Relaxed surfaces of K2C6ON8 (Fddd)

Miller indices refer to the conventional cell with roughly a = 67.2 Å, b = 13.5 Å, c = 3.8 Å. A slab's termination, or an adsorbate's site, needn't be the most stable one. Unless it was free, the lattice is the bulk crystal's, which may come from another functional.

A (331) slab (96 C, 32 K, 128 N and 16 O atoms), relaxed in r2SCAN with the first 140 atoms held:
272
Lattice="8.699 0 0 3.5441 33.9595 0 0 0 30.0835" pbc="T T F"
N 2.416 0.522 12.133
O 4.779 23.419 12.165
N 7.947 13.14 12.297
N 5.484 17.403 12.34
O 9.128 24.203 12.265
C 9.906 18.163 12.386
N 10.224 19.459 12.351
C 9.128 25.428 12.42
C 3.425 1.129 12.815
C 8.956 12.382 12.807
N 9.128 28.091 12.758
C 5.214 20.088 12.878
C 9.128 29.461 12.932
N 4.539 0.337 13.021
O 2.416 7.133 12.971
N 1.22 9.047 13.027
N 8.821 11.067 12.992
N 4.779 30.03 13.004
K 11.677 32.203 12.986
K 6.766 8.271 13.116
C 2.416 8.359 13.127
N 5.183 21.385 13.058
C 1.228 10.35 13.159
N 1.371 13.097 13.203
N 3.29 2.356 13.323
N 10.41 17.279 13.32
N 3.613 9.001 13.396
K 7.947 22.102 13.434
N 5.874 27.991 13.434
N 2.416 11.021 13.465
C 5.988 18.026 13.466
C 10.68 20.012 13.47
C 5.584 0.912 13.618
C 3.604 10.295 13.593
C 2.416 12.392 13.638
N 10.711 21.313 13.62
N 9.533 25.95 13.637
K 6.579 32.13 13.563
C 4.397 3.008 13.663
K 4.965 15.133 13.693
N 5.584 2.282 13.792
N 5.67 19.272 13.823
K 3.598 25.161 13.822
C 9.564 27.25 13.787
C 5.556 29.237 13.791
N 4.388 4.303 13.861
N 4.71 10.948 13.934
N 9.833 29.984 13.937
N 6.63 0.206 14.053
C 6.772 2.953 14.098
C 5.584 4.945 14.13
K 1.235 5.033 14.141
N 6.781 4.256 14.23
N 3.462 12.966 14.236
N 6.361 25.878 14.199
N 7.878 2.236 14.265
O 5.584 6.17 14.285
K 8.566 15.06 14.27
N 6.766 17.233 14.253
C 2.416 17.802 14.325
C 4.575 12.175 14.442
C 6.33 27.175 14.379
C 7.743 0.921 14.45
N 2.416 19.172 14.499
C 2.416 21.835 14.837
N 10.02 27.804 14.905
C 10.338 29.1 14.871
N 6.061 29.86 14.916
N 0.053 0.164 14.959
O 2.416 23.06 14.992
N 5.584 12.781 15.124
O 6.766 23.844 15.091
N 3.121 17.045 15.167
C 7.543 17.804 15.213
N 7.861 19.1 15.178
C 6.766 25.069 15.247
C 1.063 0.77 15.642
C 6.593 12.023 15.634
N 6.766 27.732 15.585
C 2.851 19.729 15.705
O 8.752 6.775 15.798
N 6.458 10.709 15.819
C 6.766 29.102 15.759
N 11.115 29.671 15.831
K 9.315 31.844 15.813
N 5.72 33.938 15.847
K 4.403 7.912 15.943
N 7.556 8.689 15.853
N 2.821 21.026 15.884
C 8.752 8 15.954
C 7.565 9.992 15.986
N 7.707 12.739 16.03
N 0.927 1.997 16.15
N 8.047 16.92 16.147
N 1.25 8.642 16.223
N 8.752 10.663 16.292
C 3.626 17.667 16.293
C 8.317 19.654 16.297
K 5.584 21.743 16.261
N 3.511 27.632 16.261
C 3.222 0.553 16.445
C 1.241 9.937 16.42
N 8.348 20.955 16.447
K 4.217 31.771 16.39
C 2.034 2.65 16.49
C 8.752 12.033 16.465
K 2.602 14.775 16.52
N 7.17 25.591 16.464
N 3.222 1.923 16.619
N 3.308 18.913 16.65
K 9.934 24.802 16.649
C 7.201 26.892 16.614
C 3.193 28.878 16.618
N 2.025 3.944 16.688
N 2.347 10.589 16.761
N 7.471 29.625 16.763
C 4.409 2.594 16.925
N 7.811 33.807 16.88
C 3.222 4.586 16.957
K 7.571 4.674 16.968
N 3.998 25.52 17.026
N 5.516 1.878 17.092
N 4.418 3.897 17.057
O 3.222 5.812 17.112
N 9.798 12.608 17.063
K 6.203 14.702 17.097
N 4.403 16.874 17.08
C 8.752 17.443 17.152
C 3.968 26.817 17.205
C 5.38 0.563 17.277
C 2.212 11.816 17.268
N 8.752 18.813 17.326
C 8.752 21.476 17.663
N 7.657 27.446 17.732
C 7.975 28.741 17.698
N 3.698 29.501 17.743
O 8.752 22.702 17.819
N 9.934 33.765 17.786
O 4.403 23.485 17.918
N 3.222 12.422 17.951
N 10.17 29.053 7.889
C 10.41 30.203 8.277
N 10.501 26.832 8.592
C 10.647 28.074 8.776
N 10.993 30.859 9.208
O 10.92 24.738 9.347
N 4.881 0.995 9.411
C 3.863 18.517 9.484
N 3.778 19.793 9.548
C 11.037 25.936 9.534
N 11.338 28.617 9.887
K 5.162 32.491 9.896
N 3.357 9.658 10.093
C 11.554 29.964 10.108
C 5.736 1.513 10.202
O 4.406 7.654 10.169
N 2.358 11.762 10.169
C 4.507 8.867 10.256
C 3.442 10.926 10.303
N 4.428 17.64 10.293
K 8.921 8.972 10.418
C 2.574 13.014 10.363
N 6.921 30.444 10.443
N 5.74 9.455 10.517
K 8.77 32.51 10.529
N 6.786 0.691 10.632
N 5.623 2.836 10.591
N 3.017 26.412 10.645
N 4.645 11.536 10.699
N 3.659 13.659 10.749
K 7.14 15.9 10.725
C 4.297 20.388 10.66
K 10.446 22.595 10.699
C 6.779 3.457 10.785
C 5.806 10.736 10.78
K 2.3 15.915 10.803
N 4.277 21.668 10.837
C 3.153 27.699 10.834
N 7.858 28.308 10.766
C 7.915 1.302 10.914
N 7.973 2.695 10.873
N 6.831 4.763 10.945
C 4.747 12.888 10.974
C 0.477 3.341 11.147
C 8.051 5.376 11.13
C 7.722 29.66 11.068
N 3.567 30.402 11.101
N 0.535 4.656 11.202
K 3.704 5.29 11.232
O 8.094 6.614 11.242
N 6.948 11.309 11.155
N 0.287 0.6 11.3
K 5.876 25.92 11.273
N 1.566 2.612 11.396
C 4.914 18.171 11.444
N 8.596 26.221 11.435
N 5.85 13.409 11.46
N 9.098 17.641 11.508
C 1.415 1.3 11.629
C 6.923 12.556 11.646
N 4.834 19.537 11.63
C 8.513 27.537 11.609
N 3.793 28.17 11.9
C 4.75 22.193 12.032
C 4.071 29.473 12.004
N 8.499 30.254 12.095
N 9.382 16.65 17.989
C 5.111 17.432 18.08
C 4.432 24.712 18.052
N 5.389 18.735 18.183
C 7.413 0.389 18.438
C 4.223 11.645 18.454
C 9.367 19.368 18.475
N 4.348 27.367 18.454
N 9.285 20.683 18.649
C 4.268 28.734 18.64
N 8.782 29.263 18.576
N 12.031 33.496 18.624
N 4.072 10.333 18.688
O 6.243 6.331 18.841
N 5.35 12.345 18.783
K 3.306 20.985 18.81
N 7.388 1.635 18.928
K 1.934 7.655 18.851
N 5.102 8.288 18.882
C 5.16 9.604 18.937
C 6.286 7.569 18.953
N 5.615 16.502 18.982
C 10.159 17.244 19.016
C 0.891 0.057 19.11
N 7.506 8.182 19.139
N 6.364 10.25 19.211
C 6.422 11.642 19.169
C 6.028 19.205 19.25
N 4.904 25.236 19.247
C 8.53 2.209 19.303
C 7.558 9.488 19.299
N 10.022 18.596 19.318
K 6.882 30.99 19.281
N 5.522 33.245 19.335
N 0.993 1.409 19.384
N 6.164 20.492 19.439
K 7.435 24.309 19.385
C 4.885 26.516 19.423
K 10.74 31.005 19.359
N 8.713 10.109 19.493
N 7.551 12.254 19.451
N 8.597 3.49 19.567
K 9.111 14.394 19.555
N 2.26 16.46 19.641
K 5.416 3.972 19.666
C 6.608 33.891 19.721
C 2.196 2.019 19.78
C 1.13 4.077 19.827
N 4.753 29.265 19.79
N 3.28 1.183 19.915
O 1.231 5.291 19.915
C 8.601 11.431 19.881
N 2.281 3.286 19.99
C 6.327 16.94 19.975
K 4.02 14.413 20.188
N 6.543 18.287 20.197
C 6.843 20.968 20.55
N 5.404 27.111 20.536
C 5.319 28.387 20.599
N 9.456 11.95 20.673
O 6.961 22.167 20.736
N 6.888 16.045 20.875
C 7.233 18.83 21.307
N 7.38 20.073 21.491
C 7.47 16.701 21.807
N 7.711 17.851 22.195

A (531) slab (96 C, 32 K, 128 N and 16 O atoms), relaxed in r2SCAN with the first 116 atoms held:
272
Lattice="8.699 0 0 -2.7921 34.4343 0 0 0 29.1715" pbc="T T F"
C 6.766 23.663 12.135
C 2.588 33.506 12.146
N 4.418 2.413 12.201
C 3.222 3.108 12.158
K 7.571 3.195 12.176
N 6.061 28.464 12.199
C 0.053 10.57 12.279
O 3.222 4.317 12.413
N -0.652 15.467 12.363
N 2.821 19.58 12.439
N 2.347 9.107 12.455
K 2.602 13.298 12.559
C 3.626 16.2 12.57
N 3.598 32.709 12.592
C -0.382 18.179 12.737
N -1.933 26.289 12.69
N 1.099 11.094 12.922
K 5.584 20.264 12.873
N 3.308 17.412 13.028
N -0.351 19.463 12.993
C -1.933 27.64 12.976
C 2.212 10.288 13.062
K 6.203 13.178 13.128
N 2.416 28.201 13.095
N 4.403 15.345 13.289
K 0.616 30.368 13.256
C 4.607 33.258 13.322
C 0.053 15.906 13.407
N -1.529 24.082 13.391
N 3.511 26.134 13.356
K 1.235 23.281 13.511
N 5.72 32.452 13.462
C -1.498 25.367 13.647
N 0.053 17.257 13.693
N 3.222 10.836 13.792
C 3.193 27.346 13.814
K 4.217 30.248 13.825
N 7.264 0.005 13.928
N 3.998 23.965 13.945
O 6.39 4.795 13.971
N -1.228 28.079 14.021
C -1.933 32.976 14.104
K 2.04 5.917 14.208
C 6.39 6.003 14.226
N 5.193 6.698 14.183
C 4.231 10.039 14.237
N 0.758 15.082 14.185
C 0.053 19.883 14.248
C 3.968 25.243 14.23
C 8.37 0.627 14.322
N 4.096 8.714 14.314
C 5.18 15.835 14.293
C 5.202 7.986 14.421
N 5.498 17.13 14.364
N -1.933 34.327 14.39
N 7.586 6.621 14.547
O 0.053 21.092 14.504
N -0.888 32.236 14.48
N 8.361 1.901 14.625
N 5.344 10.72 14.691
O 4.403 21.865 14.667
C 2.046 0.536 14.75
N 6.39 8.629 14.781
N -1.042 25.827 14.807
C 0.859 2.518 14.945
C 7.577 7.895 14.85
C 0.489 17.713 14.941
C 4.403 23.073 14.923
C -0.724 27.121 14.879
C 0.226 32.917 14.934
N 0.361 34.242 14.858
N 2.055 1.824 14.989
K 5.208 2.605 14.964
N 3.698 27.874 14.987
C 6.39 9.98 15.067
O 0.859 3.727 15.201
N -0.015 8.517 15.243
N 5.685 14.877 15.151
N 0.458 18.991 15.226
K 0.24 12.709 15.347
C 1.263 15.61 15.358
N 1.235 32.12 15.38
C 5.954 17.59 15.525
N 4.403 25.699 15.478
N 7.435 10.504 15.71
K 3.222 19.675 15.661
C -0.15 9.698 15.85
N 0.945 16.823 15.816
N 5.985 18.874 15.781
C 4.403 27.05 15.764
K 3.841 12.588 15.916
N 0.053 27.611 15.883
K -1.747 29.778 16.044
N 2.04 14.755 16.077
N 1.149 25.544 16.144
C 2.244 32.668 16.11
C 6.39 15.316 16.195
N 4.807 23.493 16.178
N 3.357 31.862 16.25
K -1.128 22.692 16.299
C 4.838 24.777 16.435
N 6.39 16.668 16.481
N 0.859 10.247 16.58
C 0.831 26.756 16.602
K 1.854 29.658 16.613
N 1.636 23.376 16.733
N 2.109 33.849 16.716
O 4.027 4.205 16.758
N 5.108 27.489 16.808
C 4.403 32.386 16.892
K -0.323 5.327 16.996
C 4.027 5.414 17.014
N 2.83 6.108 16.971
C 1.868 9.45 17.025
N 7.095 14.492 16.973
C 6.39 19.293 17.036
K 0.994 15.406 7.682
N -0.872 27.685 7.9
O 0.421 7.902 8.245
C 2.923 17.316 8.224
N -0.543 25.41 8.4
C -0.618 28.798 8.381
N 2.594 18.544 8.488
C 0.88 8.988 8.624
N 0.09 10.118 8.586
C -0.394 26.631 8.697
O -0.088 23.259 8.942
C 0.574 11.254 9.019
N 2.188 8.996 9.115
N -0.167 12.372 9.077
N 3.246 16.337 9.059
K 1.727 5.893 9.226
C 0.001 24.434 9.252
N -0.03 29.364 9.366
C 2.703 10.126 9.527
N 1.921 11.3 9.472
C 0.383 13.478 9.631
K 5.5 14.4 9.774
C 2.647 18.938 9.784
N -2.627 33.305 9.848
C 2.471 12.506 9.857
N 1.718 13.613 9.915
N -0.502 14.468 9.939
N 0.294 27.07 9.853
N 3.948 10.166 10.043
N -0.159 15.771 10.134
N 2.432 20.172 10.133
C 0.513 28.391 10.193
K 2.797 30.889 10.163
N 3.733 12.532 10.272
C 4.435 11.348 10.43
C 3.169 16.637 10.38
K -0.203 21.117 10.381
N 0.655 24.806 10.417
N 4.524 28.782 10.536
N 2.932 17.958 10.741
C 0.796 26.07 10.722
N 5.452 26.629 10.729
C -1.777 33.771 10.681
K -2.301 30.804 10.775
N 5.632 11.584 11.029
K 3.499 24.256 11.017
N -0.711 32.933 11.043
O -0.015 5.415 11.13
C 5.31 27.953 11.123
N 0.874 0.615 11.186
N 6.206 24.515 11.234
N 1.211 28.738 11.23
N 7.509 7.328 11.35
N 6.469 9.373 11.305
N 3.433 15.747 11.297
C -0.524 16.341 11.313
C -0.015 6.629 11.401
K 4.412 7.553 11.351
C 6.588 10.707 11.402
C 0.396 33.534 11.417
N 3.217 0.49 11.537
C 2.006 1.228 11.496
C 7.553 8.628 11.516
N -0.546 17.7 11.475
C 2.528 20.508 11.469
C 6.125 25.815 11.511
N 1.213 7.226 11.694
N 1.478 32.817 11.749
N 2.027 2.507 11.807
O 2.336 21.695 11.781
N 1.431 26.443 11.829
C 4.397 1.125 11.927
N 0.054 9.237 11.926
O 6.855 22.444 11.864
C 1.232 8.503 12.021
N 7.688 11.307 11.988
C 1.711 27.732 12.05
N 5.506 0.402 12.067
C 2.984 18.319 12.107
C 1.626 24.659 17.003
C 6.011 0.031 17.122
N 1.749 8.121 17.097
C 2.775 15.247 17.1
C 2.851 7.403 17.194
N 4.406 33.735 17.184
N 3.035 16.541 17.303
O 6.307 20.51 17.308
N 5.429 31.634 17.276
N 6.03 1.31 17.447
N 5.209 6.005 17.448
N 4.06 8.052 17.516
N 2.977 10.14 17.451
O 1.955 21.272 17.51
C 5.601 34.361 17.543
N 5.38 25.199 17.569
K 2.764 1.166 17.71
N 8.435 1.218 17.743
C 7.258 1.915 17.691
C 5.217 7.289 17.689
C 4.05 9.423 17.731
C 7.038 17.14 17.658
C 2.079 22.488 17.689
C 5.695 26.547 17.686
C -2.153 32.292 17.733
N -2.005 33.618 17.679
N 1.361 27.28 17.757
O 7.279 3.143 17.882
N 3.32 14.259 17.904
N 6.957 18.439 17.934
C -0.851 14.997 18.048
N 6.332 7.928 18.119
N 5.171 9.995 18.197
K 0.966 18.71 18.163
N 2.108 25.119 18.249
N -1.186 31.463 18.189
C 6.239 9.212 18.374
K 6.8 12.101 18.358
N -0.983 16.324 18.435
C 3.7 16.93 18.39
C 2.069 26.473 18.512
N -0.07 14.159 18.636
N 6.471 27.013 18.599
N 3.817 18.197 18.688
C 4.057 14.621 18.917
N 2.674 22.934 18.864
C -0.119 31.923 18.872
K 1.808 12.274 19.052
K 5.195 22.045 19.065
C 2.726 24.202 19.103
K 4.747 28.989 19.112
K 5.168 3.633 19.209
N 4.257 15.946 19.239
N 0.765 30.914 19.213
N 0.068 33.195 19.219
N 2.75 26.933 19.591
N 4.635 13.661 19.718
C 4.507 18.586 19.83
K -0.163 28.295 19.809
C 1.138 33.55 19.924
C 1.777 31.236 19.985
O 4.59 19.766 20.125
N 4.195 0.373 20.168
N 3.402 24.728 20.172
C 3.389 26.003 20.253
C 4.97 16.396 20.377
N 2.652 30.285 20.4
N 2.005 32.54 20.389
C 5.279 14.218 20.697
N 5.089 17.625 20.669
C 5.32 0.706 20.902
O 5.617 1.888 21.052
N 5.503 15.359 21.143
C 3.576 30.732 21.218
C 3.088 32.926 21.209
N 3.333 34.155 21.473
N 3.855 31.881 21.684

A (531) slab (96 C, 32 K, 128 N and 16 O atoms), relaxed in r2SCAN with the first 116 atoms held:
272
Lattice="8.699 0 0 -2.7921 34.4343 0 0 0 29.1715" pbc="T T F"
C 6.766 23.663 12.135
C 2.588 33.506 12.146
N 4.418 2.413 12.201
C 3.222 3.108 12.158
K 7.571 3.195 12.176
N 6.061 28.464 12.199
C 0.053 10.57 12.279
O 3.222 4.317 12.413
N -0.652 15.467 12.363
N 2.821 19.58 12.439
N 2.347 9.107 12.455
K 2.602 13.298 12.559
C 3.626 16.2 12.57
N 3.598 32.709 12.592
C -0.382 18.179 12.737
N -1.933 26.289 12.69
N 1.099 11.094 12.922
K 5.584 20.264 12.873
N 3.308 17.412 13.028
N -0.351 19.463 12.993
C -1.933 27.64 12.976
C 2.212 10.288 13.062
K 6.203 13.178 13.128
N 2.416 28.201 13.095
N 4.403 15.345 13.289
K 0.616 30.368 13.256
C 4.607 33.258 13.322
C 0.053 15.906 13.407
N -1.529 24.082 13.391
N 3.511 26.134 13.356
K 1.235 23.281 13.511
N 5.72 32.452 13.462
C -1.498 25.367 13.647
N 0.053 17.257 13.693
N 3.222 10.836 13.792
C 3.193 27.346 13.814
K 4.217 30.248 13.825
N 7.264 0.005 13.928
N 3.998 23.965 13.945
O 6.39 4.795 13.971
N -1.228 28.079 14.021
C -1.933 32.976 14.104
K 2.04 5.917 14.208
C 6.39 6.003 14.226
N 5.193 6.698 14.183
C 4.231 10.039 14.237
N 0.758 15.082 14.185
C 0.053 19.883 14.248
C 3.968 25.243 14.23
C 8.37 0.627 14.322
N 4.096 8.714 14.314
C 5.18 15.835 14.293
C 5.202 7.986 14.421
N 5.498 17.13 14.364
N -1.933 34.327 14.39
N 7.586 6.621 14.547
O 0.053 21.092 14.504
N -0.888 32.236 14.48
N 8.361 1.901 14.625
N 5.344 10.72 14.691
O 4.403 21.865 14.667
C 2.046 0.536 14.75
N 6.39 8.629 14.781
N -1.042 25.827 14.807
C 0.859 2.518 14.945
C 7.577 7.895 14.85
C 0.489 17.713 14.941
C 4.403 23.073 14.923
C -0.724 27.121 14.879
C 0.226 32.917 14.934
N 0.361 34.242 14.858
N 2.055 1.824 14.989
K 5.208 2.605 14.964
N 3.698 27.874 14.987
C 6.39 9.98 15.067
O 0.859 3.727 15.201
N -0.015 8.517 15.243
N 5.685 14.877 15.151
N 0.458 18.991 15.226
K 0.24 12.709 15.347
C 1.263 15.61 15.358
N 1.235 32.12 15.38
C 5.954 17.59 15.525
N 4.403 25.699 15.478
N 7.435 10.504 15.71
K 3.222 19.675 15.661
C -0.15 9.698 15.85
N 0.945 16.823 15.816
N 5.985 18.874 15.781
C 4.403 27.05 15.764
K 3.841 12.588 15.916
N 0.053 27.611 15.883
K -1.747 29.778 16.044
N 2.04 14.755 16.077
N 1.149 25.544 16.144
C 2.244 32.668 16.11
C 6.39 15.316 16.195
N 4.807 23.493 16.178
N 3.357 31.862 16.25
K -1.128 22.692 16.299
C 4.838 24.777 16.435
N 6.39 16.668 16.481
N 0.859 10.247 16.58
C 0.831 26.756 16.602
K 1.854 29.658 16.613
N 1.636 23.376 16.733
N 2.109 33.849 16.716
O 4.027 4.205 16.758
N 5.108 27.489 16.808
C 4.403 32.386 16.892
K -0.323 5.327 16.996
C 4.027 5.414 17.014
N 2.83 6.108 16.971
C 1.868 9.45 17.025
N 7.095 14.492 16.973
C 6.39 19.293 17.036
K 1.023 15.389 7.68
N -0.894 27.681 7.914
C 2.941 17.322 8.223
O 0.421 7.896 8.254
N -0.552 25.407 8.407
C -0.639 28.796 8.391
N 2.617 18.549 8.486
C 0.881 8.982 8.63
N 0.089 10.113 8.592
C -0.408 26.629 8.705
O -0.086 23.257 8.942
C 0.574 11.249 9.024
N 2.191 8.993 9.117
N -0.169 12.367 9.085
N 3.258 16.339 9.058
K 1.729 5.882 9.235
C -0.003 24.432 9.255
N -0.04 29.361 9.372
C 2.705 10.123 9.528
N 1.921 11.296 9.475
C 0.383 13.474 9.634
K 5.501 14.399 9.778
C 2.661 18.942 9.783
N -2.614 33.309 9.831
C 2.471 12.503 9.857
N 1.718 13.61 9.912
N -0.501 14.465 9.945
N 0.283 27.067 9.86
N 3.95 10.164 10.043
N -0.156 15.766 10.134
N 2.445 20.176 10.132
C 0.504 28.389 10.198
K 2.793 30.888 10.165
N 3.733 12.531 10.271
C 4.436 11.347 10.429
C 3.176 16.639 10.379
K -0.197 21.12 10.382
N 0.652 24.804 10.42
N 4.523 28.78 10.54
N 2.939 17.96 10.74
C 0.791 26.068 10.726
N 5.451 26.628 10.731
C -1.773 33.775 10.671
K -2.295 30.815 10.806
N 5.632 11.584 11.028
K 3.495 24.263 11.018
N -0.71 32.936 11.037
O -0.016 5.415 11.132
C 5.311 27.95 11.126
N 0.875 0.618 11.176
N 6.203 24.515 11.236
N 1.207 28.736 11.232
N 6.468 9.373 11.307
N 3.435 15.748 11.296
C -0.523 16.341 11.314
C -0.016 6.63 11.403
N 7.508 7.329 11.351
K 4.412 7.548 11.354
C 6.588 10.706 11.403
C 0.398 33.536 11.412
N 3.217 0.49 11.536
C 2.007 1.229 11.491
C 7.552 8.628 11.517
N -0.543 17.699 11.474
C 2.531 20.509 11.469
C 6.124 25.814 11.513
N 1.213 7.226 11.695
N 1.479 32.818 11.744
N 2.027 2.508 11.804
O 2.336 21.695 11.782
N 1.429 26.441 11.831
C 4.397 1.125 11.928
N 0.054 9.237 11.927
O 6.857 22.444 11.864
C 1.232 8.503 12.021
N 7.688 11.307 11.988
N 5.505 0.402 12.066
C 2.986 18.32 12.107
C 1.709 27.731 12.051
C 1.55 24.649 17.037
C 6.003 0.031 17.139
N 1.749 8.122 17.097
C 2.776 15.246 17.1
C 2.851 7.403 17.193
N 5.46 31.658 17.224
N 4.394 33.736 17.214
N 3.039 16.54 17.302
O 6.303 20.509 17.308
N 5.211 6.008 17.441
O 1.996 21.255 17.443
N 6.011 1.311 17.466
N 4.06 8.054 17.513
N 2.976 10.141 17.452
C 5.59 34.377 17.548
N 5.372 25.199 17.573
K 2.727 1.227 17.725
N 8.416 1.238 17.737
C 7.236 1.924 17.701
C 5.218 7.292 17.682
C 4.05 9.425 17.728
C 7.042 17.142 17.655
C 1.998 22.465 17.697
C 5.719 26.542 17.651
C -2.137 32.321 17.699
N -2.007 33.65 17.666
N 1.246 27.262 17.807
O 7.249 3.156 17.887
N 3.316 14.257 17.905
N 6.963 18.44 17.931
C -0.849 14.999 18.046
N 6.334 7.932 18.109
N -1.132 31.515 18.119
N 5.172 9.998 18.192
K 0.97 18.706 18.173
C 6.238 9.214 18.364
K 6.796 12.106 18.37
N -0.976 16.326 18.43
C 3.704 16.927 18.39
N 1.825 25.066 18.363
N -2.156 26.983 18.533
N -0.07 14.161 18.636
N 3.824 18.194 18.687
C 1.715 26.406 18.678
C -0.057 32.003 18.767
C 4.052 14.617 18.92
K 4.969 22.013 18.92
N 0.936 31.052 18.929
N 2.377 22.869 18.972
K 1.815 12.277 19.064
K 5.177 3.732 19.224
N 4.257 15.942 19.24
N 0.049 33.242 19.247
C 2.306 24.123 19.277
C 2.053 31.427 19.507
K 4.417 28.239 19.597
K -0.335 28.637 19.614
N 3.076 30.546 19.644
N 4.622 13.656 19.723
C 4.509 18.58 19.833
C 1.182 33.647 19.813
N 2.058 26.812 19.929
N 2.235 32.717 19.969
O 4.587 19.76 20.13
N 4.142 0.457 20.181
C 4.148 31.057 20.221
C 4.969 16.39 20.38
N 2.724 24.606 20.483
C 3.434 33.17 20.56
C 5.268 14.208 20.707
N 5.09 17.619 20.672
C 2.574 25.862 20.69
N 4.42 32.214 20.667
C 5.337 0.85 20.754
N 3.583 34.378 20.954
O 5.5 2.026 21.073
N 5.496 15.352 21.146

A (110) slab (48 C, 16 K, 64 N and 8 O atoms), relaxed in r2SCAN with the first 52 atoms held:
136
Lattice="3.7017 0 0 0 34.3485 0 0 0 27.8563" pbc="T T F"
N 0.925 15.756 11.445
N 0 32.93 11.445
N 1.099 7.057 11.87
N 3.528 24.232 11.87
C 0.925 13.124 11.968
C 0 30.298 11.968
N 3.435 0.791 12.165
C 0.744 5.824 12.236
O 0.925 11.912 12.209
N 1.192 17.965 12.165
C 0.182 22.998 12.236
O 0 29.086 12.209
K 1.851 2.957 12.387
K 2.776 20.132 12.387
K 2.776 10.012 12.587
C 1.515 15.271 12.616
K 1.851 27.187 12.587
C 3.112 32.445 12.616
N 1.546 13.984 12.858
N 3.081 31.158 12.858
C 2.958 0.251 13.344
C 1.669 17.425 13.344
N 0.925 5.376 13.508
N 2.024 16.146 13.477
N 0 22.55 13.508
N 2.603 33.32 13.477
N 2.776 1.152 14.348
N 1.851 18.326 14.348
N 0.752 7.556 14.379
N 0.173 24.73 14.379
C 1.107 6.277 14.512
C 3.52 23.451 14.512
N 1.23 9.718 14.999
N 3.397 26.892 14.999
C 1.261 8.431 15.24
C 3.366 25.605 15.24
K 0 13.689 15.27
K 0.925 30.864 15.27
K 0 3.57 15.47
K 0.925 20.744 15.47
C 2.595 0.703 15.62
O 1.851 11.79 15.647
C 2.033 17.878 15.62
O 2.776 28.964 15.647
N 1.584 5.736 15.691
N 3.043 22.911 15.691
C 1.851 10.578 15.888
C 2.776 27.753 15.888
N 1.678 16.644 15.986
N 2.95 33.819 15.986
N 1.851 7.946 16.411
N 2.776 25.12 16.411
N 2.785 6.203 7.704
N 1.842 23.377 7.704
N 0.116 17.072 7.851
N 0.81 34.246 7.851
C 2.727 5.02 8.14
C 1.9 22.194 8.14
K 2.609 1.803 8.228
N 3.504 8.371 8.229
K 2.018 18.977 8.228
N 1.123 25.545 8.229
C 3.357 7.138 8.541
C 1.27 24.313 8.541
O 0.435 10.44 8.896
O 0.49 27.614 8.896
K 2.271 12.384 9.014
C 0.136 16.61 9.042
K 2.356 29.558 9.014
C 0.79 33.784 9.042
C 0.383 9.233 9.151
C 0.542 26.407 9.151
N 3.034 4.438 9.275
N 3.66 15.269 9.332
N 1.593 21.612 9.275
N 0.967 32.444 9.332
N 0.057 6.625 9.795
N 0.869 23.8 9.795
N 0.569 0.396 10.057
N 0.356 17.57 10.057
C 3.576 5.304 10.179
C 1.051 22.478 10.179
N 0.889 8.769 10.348
N 0.037 25.943 10.348
C 0.408 14.853 10.494
C 0.517 32.027 10.494
C 0.706 7.513 10.687
C 0.22 24.687 10.687
N 0.386 13.559 10.789
N 0.539 30.733 10.789
C 0.836 17.123 11.198
C 0.09 34.297 11.198
N 0.188 4.897 11.384
N 0.737 22.072 11.384
N 2.039 1.63 16.472
N 2.588 18.805 16.472
C 1.941 6.579 16.658
C 2.687 23.754 16.658
N 2.39 10.143 17.067
N 2.237 27.317 17.067
C 2.07 16.189 17.169
C 2.557 33.363 17.169
C 2.368 8.849 17.362
C 2.259 26.023 17.362
N 1.888 14.933 17.508
N 2.74 32.107 17.508
C 1.725 1.224 17.677
C 2.902 18.398 17.677
N 2.42 6.132 17.8
N 2.207 23.306 17.8
N 2.72 17.076 18.062
N 1.908 34.251 18.062
N 2.818 8.432 18.524
N 1.81 25.607 18.524
N 1.183 2.09 18.582
N 3.444 19.264 18.582
C 2.393 14.469 18.705
C 2.234 31.643 18.705
C 2.64 7.092 18.814
K 0.506 11.318 18.842
C 1.987 24.266 18.814
K 0.42 28.492 18.842
O 2.341 13.262 18.96
O 2.286 30.436 18.96
C 3.121 16.563 19.315
C 1.506 33.738 19.315
K 0.758 4.725 19.628
N 2.974 15.331 19.627
K 0.168 21.899 19.628
N 1.653 32.505 19.627
C 0.877 1.508 19.716
C 0.049 18.682 19.716
N 2.661 6.63 20.005
N 1.967 23.804 20.005
N 0.934 0.325 20.152
N 3.693 17.499 20.152
